Relaxed structures from a DFT study of the gas-phase oxidative addition Ir(acac)(CO) + CH4 → IrH(acac)(CH3)(CO); acac: acetylacetonate

They can include metastable forms and fragments. Learned potentials proposed many of the starting structures.

A free molecule (7 C, 11 H, 1 Ir and 3 O atoms, singlet), relaxed in ωB97X-D3(BJ):
22
pbc="F F F"
Ir -0.965 1.041 -0.872
C -1.99 0.491 -2.571
H -1.512 -0.413 -2.982
H -3.031 0.228 -2.303
H -2.04 1.248 -3.369
C 0.791 -2.876 -0.238
H 1.472 -3.316 0.502
H -0.148 -3.449 -0.261
H 1.241 -2.948 -1.241
C 0.478 -1.43 0.054
O -0.329 -0.894 -0.791
C 1.046 -0.806 1.165
H 1.717 -1.404 1.783
C 0.788 0.52 1.584
C 1.424 1.028 2.857
H 0.63 1.328 3.558
H 2.013 1.929 2.627
H 2.07 0.28 3.335
O 0.043 1.348 0.986
C -1.685 2.72 -0.976
O -2.14 3.768 -1.065
H 0.126 1.607 -1.781

An intermediate (7 C, 11 H, 1 Ir and 3 O atoms, singlet), relaxed in ωB97X-D3(BJ):
22
pbc="F F F"
Ir 0.012 1.524 -0.408
C 1.082 -2.645 -0.89
H 0.783 -3.565 -0.372
H 2.174 -2.523 -0.82
H 0.83 -2.728 -1.959
C 0.412 -1.419 -0.322
O 0.734 -0.323 -0.891
C -0.482 -1.546 0.751
H -0.658 -2.549 1.138
C -1.168 -0.49 1.375
C -2.093 -0.782 2.53
H -1.759 -0.212 3.411
H -3.105 -0.43 2.277
H -2.129 -1.851 2.777
O -1.102 0.746 1.068
C -0.599 3.202 -0.024
O -0.979 4.263 0.213
C 1.639 2.258 -1.923
H 0.474 2.051 -2.007
H 2.067 1.479 -2.565
H 2.18 2.289 -0.968
H 1.689 3.249 -2.392

An intermediate (7 C, 11 H, 1 Ir and 3 O atoms, singlet), relaxed in ωB97X-D3(BJ):
22
pbc="F F F"
Ir 0.114 -1.142 -0.391
C 1.15 1.351 2.596
H 0.412 2.167 2.665
H 2.117 1.8 2.321
H 1.221 0.819 3.554
C 0.686 0.451 1.507
O 0.29 -0.71 1.726
C 0.603 0.809 0.049
H 1.543 1.204 -0.368
C -0.565 1.707 -0.238
C -0.744 2.162 -1.672
H -1.537 1.55 -2.129
H -1.075 3.21 -1.684
H 0.169 2.038 -2.27
O -1.358 2.033 0.631
C 0.112 -1.073 -2.192
O 0.12 -0.986 -3.345
C -0.671 -3.464 -0.143
H -1.508 -2.743 -0.163
H 0.365 -3.046 -0.376
H -0.842 -4.212 -0.927
H -0.602 -3.923 0.85
